Relaxed surfaces of Cs2Mn4Se5 (I4/m)

Miller indices refer to the conventional cell with roughly a = 9.5 Å, c = 14.8 Å. A slab's termination, or an adsorbate's site, needn't be the most stable one. Unless it was free, the lattice is the bulk crystal's, which may come from another functional.

A (001) slab (8 Cs, 16 Mn and 20 Se atoms), relaxed in r2SCAN+rVV10:
44
Lattice="9.3427 0 0 0 9.3427 0 0 0 31.2254" pbc="T T F"
Cs 3.789 1.561 8.572
Cs 7.791 3.936 8.565
Se 6.675 1.147 10.388
Se 1.098 2.692 10.417
Se 8.19 6.71 10.37
Se 2.672 8.225 10.363
Se 4.694 4.648 10.559
Mn 0.822 7.325 11.746
Mn 1.965 0.791 11.821
Mn 7.314 8.519 11.787
Mn 8.517 1.971 11.854
Mn 3.768 6.635 11.949
Mn 5.591 2.739 12.025
Mn 2.736 3.772 11.994
Mn 6.624 5.602 11.997
Se 3.648 1.873 13.35
Se 1.897 5.701 13.341
Se 9.327 9.315 13.255
Se 7.471 3.668 13.373
Se 5.676 7.462 13.363
Cs 6.422 1.048 15.622
Cs 1.049 2.92 15.611
Cs 8.294 6.423 15.616
Cs 2.92 8.295 15.606
Se 3.667 1.88 17.865
Se 7.446 3.641 17.886
Se 1.872 5.675 17.854
Se 5.695 7.469 17.877
Se 0.016 0.027 17.973
Mn 2.718 3.741 19.231
Mn 6.607 5.57 19.233
Mn 3.751 6.603 19.202
Mn 5.575 2.707 19.278
Mn 2.029 0.824 19.44
Mn 0.825 7.372 19.373
Mn 7.377 8.551 19.407
Mn 8.52 2.018 19.482
Se 4.649 4.695 20.668
Se 8.245 6.651 20.811
Se 2.668 8.196 20.839
Se 6.67 1.117 20.864
Se 1.153 2.633 20.858
Cs 1.553 5.407 22.662
Cs 5.554 7.781 22.656

A (213) slab (16 Cs, 32 Mn and 40 Se atoms), relaxed in r2SCAN+rVV10:
88
Lattice="9.9368 0 0 4.3921 20.424 0 0 0 27.8308" pbc="T T F"
Mn 11.864 16.586 8.46
Mn 8.59 0.284 8.818
Cs 5.403 11.293 8.837
Mn 10.307 8.596 8.873
Se 7.86 8.857 8.862
Mn 10.877 12.363 8.855
Se 9.559 17.2 8.851
Se 10.084 2.088 9.037
Cs 3.451 3.968 8.967
Se 6.827 4.871 9.037
Se 8.573 13.202 9.04
Se 6.171 0.825 9.061
Se 12.044 10.303 9.079
Se 12.47 14.343 9.225
Cs 6.129 15.725 9.224
Se 13.442 18.31 9.18
Cs 6.961 19.912 9.293
Se 10.857 6.308 9.399
Mn 8.454 6.6 9.762
Mn 7.836 2.78 9.858
Mn 10.072 14.981 9.948
Mn 11.024 18.923 9.978
Mn 7.601 9.069 11.33
Mn 6.594 4.939 11.502
Mn 5.973 0.992 11.62
Mn 8.525 13 11.57
Se 5.259 9.631 12.029
Se 3.526 1.328 12.107
Cs 0.933 3.974 12.208
Se 4.289 5.554 12.241
Se 6.874 17.67 12.221
Cs 1.874 8.177 12.303
Se 6.123 13.631 12.278
Se 7.541 2.756 12.363
Se 8.156 6.797 12.395
Se 10.025 14.802 12.441
Cs 13.406 16.463 12.412
Se 9.049 10.778 12.531
Cs 12.49 12.109 12.483
Se 10.893 19.099 12.47
Mn 8.455 19.484 12.978
Mn 5.758 7.394 13.086
Mn 7.723 15.476 13.127
Mn 6.705 11.259 13.245
Mn 3.231 1.562 14.586
Mn 4.178 5.427 14.746
Mn 6.605 17.769 14.703
Mn 5.873 13.761 14.853
Cs 7.383 0.712 15.348
Se 0.888 2.043 15.301
Se 1.781 6.024 15.437
Se 3.435 14.147 15.361
Cs 10.859 16.782 15.419
Se 4.304 18.443 15.389
Cs 8.064 4.644 15.528
Se 2.395 10.064 15.469
Se 5.648 7.267 15.591
Cs 9.003 8.847 15.623
Se 7.454 15.576 15.61
Se 8.206 19.614 15.552
Se 6.41 11.493 15.725
Se 4.678 3.19 15.801
Mn 3.963 11.829 16.211
Mn 3.342 7.882 16.33
Mn 5.803 20.245 16.262
Mn 2.337 3.752 16.502
Mn 3.304 14.323 17.852
Mn 4.256 18.264 17.883
Mn 12.038 10.042 17.973
Mn 1.483 6.221 18.07
Se 9.017 6.512 18.432
Cs 7.367 13.333 18.538
Cs 8.199 17.52 18.606
Se 11.795 18.903 18.606
Se 10.824 14.935 18.651
Se 7.83 2.518 18.752
Se 3.11 7.951 18.795
Se 9.789 10.734 18.794
Se 3.766 11.996 18.77
Se 5.755 20.043 18.791
Cs 6.486 8.851 18.865
Mn 8.996 0.458 18.976
Cs 4.534 1.527 18.993
Se 2.078 3.964 18.969
Mn 9.568 4.225 18.958
Mn 11.283 12.538 19.012
Se 4.769 16.045 18.98
Mn 12.401 16.659 19.371

A (110) slab (8 Cs, 16 Mn and 20 Se atoms), relaxed in r2SCAN+rVV10:
44
Lattice="9.9368 0 0 -1.1527 9.8697 0 0 0 30.606" pbc="T T F"
Cs 8.025 9.017 8.378
Se 8.952 2.633 9.143
Se 1.578 9.203 9.143
Mn 7.104 1.773 10.35
Cs 2.423 2.726 10.419
Mn 0.936 7.269 10.35
Se 8.651 6.439 10.84
Se 5.395 9.338 10.843
Mn 8.585 3.967 11.178
Mn 2.946 8.991 11.177
Se 6.165 3.359 12.035
Se 2.621 6.514 12.032
Mn 5.86 0.898 12.816
Mn 0.213 5.923 12.813
Se 3.415 0.543 13.142
Se 0.142 3.454 13.141
Cs 6.207 6.972 13.333
Mn 7.781 2.95 14.004
Mn 2.027 8.071 14.002
Se 7.443 0.579 14.721
Se -0.288 7.459 14.718
Cs 3.484 3.914 14.785
Cs 0.909 1.02 15.821
Se 6.887 4.356 15.888
Se 3.528 7.345 15.885
Mn 6.548 1.985 16.604
Mn 1.212 6.734 16.602
Cs 6.971 7.83 17.273
Se 4.249 1.48 17.464
Se 0.977 4.393 17.464
Mn 8.47 4.036 17.793
Mn 3.027 8.88 17.79
Se 8.163 1.576 18.573
Se 0.618 8.292 18.57
Mn 5.741 0.966 19.429
Mn 0.295 5.817 19.428
Se 7.784 5.465 19.766
Se 4.527 8.363 19.763
Cs 1.966 2.212 20.187
Mn 7.217 3.162 20.256
Mn 2.302 7.543 20.256
Se 5.371 2.3 21.463
Se 1.663 5.607 21.463
Cs 5.151 5.788 22.228

A (112) slab (12 Cs, 24 Mn and 30 Se atoms), relaxed in r2SCAN+rVV10:
66
Lattice="9.9368 0 0 0 13.2126 0 0 0 32.2402" pbc="T T F"
Se 4.797 1.241 8.626
Se 2.488 10.599 9.338
Cs 9.188 9.343 9.636
Mn 3.771 12.63 9.703
Se 5.763 8.001 10.065
Mn 4.328 6.119 10.319
Se 1.882 6.671 10.34
Mn 3.475 2.099 10.491
Mn 3.466 8.747 10.68
Se 1.031 2.663 10.835
Cs 8.215 5.279 10.82
Cs 7.338 1.355 11.374
Se 4.783 4.031 11.465
Mn 2.332 4.565 11.798
Mn 2.188 11.221 11.753
Se 9.772 12.046 12.131
Se 3.763 0 12.209
Mn 1.34 0.833 12.519
Cs 6.473 10.361 12.736
Mn 1.581 7.385 12.785
Se 9.055 7.824 13.126
Se 3.105 9.332 13.11
Se 8.007 3.918 14.23
Se 2.074 5.361 14.166
Mn 9.583 5.838 14.552
Mn 9.699 12.466 14.617
Cs 4.648 2.772 14.737
Se 1.236 1.228 15.011
Se 7.291 0.008 15.219
Mn 8.76 8.603 15.492
Mn 8.887 2.014 15.612
Cs 3.658 11.878 15.761
Se 6.428 9.27 16.092
Se 0.27 10.548 16.15
Cs 3.039 7.94 16.482
Mn 7.747 4.592 16.63
Mn 7.874 11.215 16.75
Se 9.343 6.598 17.023
Se 5.461 5.378 17.231
Cs 2.05 3.833 17.504
Mn 6.935 7.352 17.625
Mn 7.051 0.767 17.69
Se 8.627 2.687 18.012
Se 4.624 1.245 18.076
Se 3.592 10.486 19.132
Se 7.579 11.994 19.116
Cs 0.225 9.457 19.506
Mn 5.117 12.434 19.458
Mn 5.357 5.773 19.723
Se 2.934 6.606 20.033
Se 6.863 7.772 20.111
Mn 4.366 2.04 20.444
Mn 4.51 8.597 20.489
Se 1.914 2.575 20.777
Cs 9.296 5.25 20.867
Cs 8.419 1.327 21.423
Se 5.666 3.943 21.407
Mn 3.232 11.071 21.563
Mn 3.222 4.507 21.75
Mn 2.37 0.486 21.921
Se 4.815 13.147 21.902
Se 0.934 11.817 22.177
Mn 2.926 7.188 22.539
Cs 7.446 10.475 22.606
Se 4.21 9.219 22.904
Se 1.9 5.365 23.616

A (323) slab (20 Cs, 40 Mn and 50 Se atoms), relaxed in r2SCAN+rVV10:
110
Lattice="16.5321 0 0 -4.0255 17.0724 0 0 0 28.0793" pbc="T T F"
Se 3.625 7.5 8.335
Cs 3.031 3.951 8.411
Se 8.179 13.118 8.439
Mn 1.276 7.539 8.52
Mn 13.948 5.755 8.778
Cs 8.246 16.778 8.81
Se 3.918 11.674 8.947
Se -0.159 5.615 9.011
Se 0.339 9.682 9.381
Mn 6.278 12.046 9.363
Se 12.736 3.783 9.563
Se 13.097 7.863 9.633
Se 9.407 1.524 9.743
Mn 10.213 3.783 9.667
Mn 2.966 9.476 9.651
Cs 1.093 13.606 9.743
Mn 7.02 1.835 10.071
Se 9.453 6.028 10.317
Mn -1.007 7.689 10.295
Cs 13.679 11.464 10.491
Se 1.572 17.011 10.52
Se 5.748 3.876 10.66
Mn 11.917 5.915 10.736
Cs 9.966 9.568 10.725
Se -2.231 15.054 10.677
Mn 8.267 13.322 10.864
Cs 6.096 7.371 10.992
Mn 11.987 14.941 11.141
Se 2.036 2.156 11.305
Mn 4.255 11.486 11.43
Mn 4.513 1.87 11.552
Se 10.602 13.046 11.738
Se 14.979 0.056 11.779
Se 6.831 11.327 11.783
Mn 0.835 9.5 11.895
Se 7.292 15.362 11.96
Mn -2.927 17.038 12.004
Se 3.306 9.295 12.145
Cs 15.584 3.887 12.183
Se 3.551 13.573 12.616
Se -0.484 7.548 12.743
Mn 9.79 5.62 12.791
Se -0.267 11.543 12.848
Mn 9.622 15.138 12.793
Cs 11.732 1.934 12.854
Mn 6.02 13.461 12.989
Mn 6.182 3.888 13.12
Cs 4.196 17.063 13.072
Se 12.253 5.496 13.18
Cs 0.29 15.169 13.341
Se 12.479 9.763 13.557
Mn 2.402 2.026 13.758
Se 8.591 3.674 13.815
Mn -1.566 9.592 13.761
Se 8.937 7.75 13.937
Se 4.956 1.854 14.14
Mn 15.459 0.013 14.316
Se 5.302 5.931 14.264
Mn 11.491 7.579 14.319
Se -2.612 16.914 14.521
Cs 9.578 11.509 14.735
Se 1.639 4.108 14.897
Mn 7.71 5.717 14.958
Cs 5.672 9.615 15.004
Mn 3.848 13.217 15.087
Cs 2.161 7.671 15.223
Se 10.135 15.134 15.229
Se 14.377 2.056 15.334
Mn 4.103 3.985 15.286
Mn 0.245 11.539 15.283
Se 6.317 13.105 15.46
Se 10.587 0.311 15.931
Cs 14.841 5.717 15.894
Mn 12.795 9.639 16.074
Se 2.576 11.316 16.116
Mn 13.058 0.105 16.182
Se -1.086 9.549 16.298
Se -0.735 13.631 16.338
Se 3.037 15.351 16.293
Mn 9.38 7.735 16.525
Mn 5.612 15.192 16.646
Se 11.857 7.448 16.772
Mn -2.12 11.736 16.935
Cs 7.797 2.234 17.086
Mn 1.6 13.357 17.212
Mn 1.976 3.689 17.341
Cs 3.928 0.036 17.354
Se 8.145 5.73 17.418
Se 12.098 11.623 17.4
Se 8.295 9.666 17.557
Cs 12.72 15.213 17.586
Mn 14.9 1.915 17.782
Se 4.44 3.577 17.761
Mn 6.872 7.771 18.005
Se 4.485 8.081 18.334
Cs 8.775 13.072 18.334
Mn 10.927 0.128 18.425
Se 0.796 1.742 18.444
Mn 3.679 5.822 18.409
Se 1.156 5.821 18.514
Mn 3.589 14.632 18.713
Se 9.528 16.995 18.695
Se 14.052 3.989 19.066
Se 5.949 15.003 19.129
Mn -0.055 3.849 19.299
Cs 1.621 9.901 19.267
Mn 12.618 2.065 19.557
Se 1.687 13.562 19.637
Se 10.268 2.104 19.743
Cs 10.862 5.653 19.667

A (101) slab (8 Cs, 16 Mn and 20 Se atoms), relaxed in r2SCAN+rVV10:
44
Lattice="9.3427 0 0 -4.6714 8.7703 0 0 0 31.459" pbc="T T F"
Se 5.774 3.195 7.939
Mn 3.842 1.835 8.462
Cs 3.204 5.649 8.73
Se 0.012 8.293 9.151
Mn 6.44 1.327 9.284
Se 1.766 2.388 9.498
Cs -1.096 4.746 10.147
Mn 2.632 0.341 10.592
Se -3.622 7.169 10.676
Se 7.453 1.347 11.5
Mn 0.866 8.456 11.574
Se 1.921 6.245 12.067
Mn 3.8 7.883 12.077
Se 3.599 0.487 12.925
Mn -2.696 7.343 12.98
Cs 1.025 2.919 13.159
Se -1.916 5.134 13.849
Mn 2.706 6.38 14.447
Se 4.665 8.076 14.496
Cs 6.421 1.853 14.897
Se 3.617 4.217 15.295
Mn 5.553 5.8 15.366
Mn -0.881 5.582 16.094
Se 1.054 7.165 16.165
Cs 2.922 0.759 16.562
Se 0.006 3.306 16.964
Mn 1.966 5.002 17.012
Se -2.755 6.248 17.611
Cs 3.646 8.463 18.3
Se 5.744 2.125 18.535
Mn -1.975 4.04 18.48
Mn 0.872 3.5 19.383
Se 2.751 5.137 19.392
Mn 3.806 2.926 19.886
Se 1.89 1.265 19.96
Se -1.049 4.214 20.784
Mn 6.711 2.271 20.867
Cs 5.767 6.637 21.313
Se 7.577 0.225 21.961
Mn 2.903 1.285 22.176
Se 4.659 3.09 22.308
Cs 1.469 5.733 22.729
Mn 5.501 0.777 22.998
Se -1.102 8.187 23.52

A (314) slab (20 Cs, 40 Mn and 50 Se atoms), relaxed in r2SCAN+rVV10:
110
Lattice="9.9368 0 0 -1.1527 28.2082 0 0 0 28.8502" pbc="T T F"
Mn 8.572 25.388 8.5
Se 8.862 22.98 8.66
Se 6.123 25.909 9.037
Cs 2.331 24.376 9.109
Se 0.121 27.154 9.053
Cs 4.595 0.774 9.226
Se 7.985 1.699 9.407
Mn 1.532 5.453 9.637
Se 9.018 5.693 9.637
Mn 6.891 23.669 9.846
Se 2.092 3.126 9.912
Cs 6.569 8.11 9.88
Se 3.251 7.161 10.005
Mn 2.087 9.229 10.006
Mn 7.835 27.723 10
Mn 3.061 13.493 10.133
Mn 9.617 3.348 10.29
Se -0.213 10.055 10.281
Se 3.669 11.179 10.597
Se 0.76 14.07 10.606
Cs 7.242 12.49 10.772
Mn 4.196 17.539 10.994
Se 4.636 15.125 11.075
Mn 1.273 11.711 11.406
Cs 8.102 16.656 11.356
Se 1.784 18.073 11.352
Se 5.686 19.312 11.458
Cs -0.815 20.973 11.601
Mn 5.903 25.844 11.592
Se 2.508 22.074 11.817
Mn 7.75 1.519 11.861
Mn 2.226 15.622 11.941
Mn 8.758 5.638 12.112
Se 3.462 26.095 12.099
Se 6.473 23.435 12.245
Cs 2.066 0.493 12.446
Mn 3.456 19.861 12.388
Se 7.534 27.466 12.503
Se 5.445 2.049 12.671
Mn -0.257 9.535 12.77
Mn 4.044 23.79 12.776
Se 9.316 3.277 12.942
Se 6.418 6.127 12.873
Cs 3.032 4.646 13.011
Se 0.273 7.223 13.475
Se 7.269 10.064 13.51
Cs 3.7 8.53 13.576
Mn 6.918 3.791 13.697
Se 1.221 11.245 13.857
Mn 1.56 17.9 13.907
Se 7.941 14.11 13.97
Cs 4.555 12.88 14.087
Mn 7.871 7.605 14.253
Mn 2.249 21.861 14.277
Se 2.049 15.496 14.435
Se 9.04 18.184 14.418
Mn 8.84 11.819 14.575
Mn 3.218 26.075 14.597
Cs 6.533 20.799 14.765
Mn -0.408 15.779 14.945
Se 3.147 19.57 14.882
Se -0.069 22.435 14.995
Mn 5.323 1.68 15.152
Se 3.82 23.617 15.341
Cs 7.389 25.15 15.275
Se 0.879 26.457 15.375
Cs 9.209 0.826 15.838
Se 2.925 2.194 15.907
Se 4.671 27.553 15.977
Mn 7.045 9.889 16.074
Mn 1.409 24.145 16.082
Se 6.796 3.422 16.177
Se 3.554 6.213 16.346
Cs 0.238 4.978 16.403
Mn 7.632 13.819 16.464
Se 4.616 10.244 16.606
Mn 2.331 28.042 16.737
Se 7.627 7.584 16.751
Mn 8.863 18.058 16.912
Mn 4.491 3.952 16.988
Se 8.58 11.605 17.034
Mn 5.186 7.834 17.258
Cs 1.967 12.706 17.251
Se 5.402 14.368 17.395
Mn -0.121 21.969 17.446
Se -0.632 15.606 17.5
Cs 2.987 17.024 17.496
Se 6.453 18.554 17.779
Mn 6.893 16.14 17.859
Cs 3.847 21.19 18.079
Se 0.392 19.61 18.246
Se 7.42 22.5 18.255
Mn 2.624 2.123 18.558
Se 1.365 23.625 18.57
Mn 8.028 20.186 18.72
Mn 3.254 5.955 18.85
Mn -0.935 24.451 18.845
Se 7.838 26.519 18.844
Se 0.212 2.345 18.936
Mn 4.197 10.009 19.005
Cs 4.519 25.57 18.969
Mn 0.773 0.018 19.211
Se 2.071 27.987 19.212
Se 4.257 3.771 19.442
Cs 7.646 4.697 19.623
Cs 8.758 9.303 19.741
Se 1.031 6.524 19.796
Se 4.966 7.769 19.814
Se 2.228 10.698 20.192
Mn 2.516 8.29 20.35

A (312) slab (16 Cs, 32 Mn and 40 Se atoms), relaxed in r2SCAN+rVV10:
88
Lattice="9.9368 0 0 2.3053 23.7532 0 0 0 27.72" pbc="T T F"
Se 2.426 6.272 8.237
Se 9.653 9.457 8.273
Cs 2.051 2.745 8.729
Mn 1.726 8.418 9.13
Se 7.109 12.561 9.288
Se 5.857 19.889 9.322
Cs 8.999 5.912 9.392
Mn 3.656 20.85 9.424
Se 3.474 23.293 9.572
Mn 9.27 11.365 9.673
Se 4.534 15.844 9.722
Cs 6.365 9.014 10.043
Mn 6.729 14.885 10.003
Mn 11.091 23.61 10.04
Se 2.041 19.129 10.154
Mn 6.035 3.248 10.342
Se 8.312 2.368 10.384
Cs 3.503 12.547 10.412
Mn 4.374 18.275 10.367
Mn 3.289 6.411 10.499
Se 5.655 5.589 10.888
Se 9.237 22.364 11.015
Se 3.016 8.81 11.236
Cs 8.614 18.719 11.191
Se 4.376 1.843 11.393
Mn 7.783 12.847 11.715
Mn 6.702 0.932 11.837
Se 10.154 12.017 11.895
Se 1.762 4.978 12.065
Mn 5.117 15.958 12.155
Cs 5.88 21.973 12.242
Se 7.579 15.284 12.26
Mn 4.162 4.171 12.364
Se 9.002 7.954 12.547
Mn 2.488 19.251 12.593
Mn 1.53 7.468 12.743
Se 6.372 11.152 12.949
Cs 1.009 1.236 13.016
Se 4.894 18.342 12.98
Mn 8.724 10.368 13.16
Mn 10.121 22.389 13.383
Cs 8.118 4.604 13.525
Se 3.554 14.544 13.53
Se 2.489 21.503 13.752
Se 10.907 17.8 13.97
Se 7.538 1.006 14.194
Cs 2.974 10.946 14.199
Mn 3.275 16.913 14.34
Mn 2.368 5.182 14.564
Cs 10.083 14.313 14.708
Se 8.503 20.961 14.743
Se 4.72 4.397 14.774
Mn 9.562 8.082 14.981
Mn 10.908 20.051 15.13
Se 2.09 7.595 15.176
Mn 6.93 11.379 15.359
Se 3.513 0.266 15.463
Cs 7.517 17.329 15.481
Mn 8.28 23.345 15.569
Se 9.33 10.572 15.659
Se 0.938 3.532 15.829
Mn 4.39 14.617 15.887
Mn 3.309 2.703 16.009
Se 6.716 13.706 16.331
Se 8.076 6.739 16.487
Cs 4.782 20.584 16.532
Se 4.16 16.939 16.708
Se 5.437 9.961 16.835
Mn 7.803 9.139 17.225
Cs 7.589 3.002 17.311
Se 2.779 13.181 17.34
Mn 5.057 12.301 17.382
Mn 9.023 21.027 17.356
Se 11.356 20.173 17.569
Mn 4.362 0.664 17.72
Cs 4.727 6.536 17.681
Mn 2.306 15.693 17.683
Se 8.862 23.458 18.002
Mn 1.822 4.184 18.05
Se 9.923 16.01 18.151
Cs 2.093 9.637 18.333
Mn 9.741 18.453 18.299
Se 3.983 2.988 18.435
Se 7.54 19.413 18.401
Mn 9.366 7.131 18.593
Cs 9.041 12.804 18.994
Se 1.439 6.093 19.451
Se 8.666 9.277 19.487
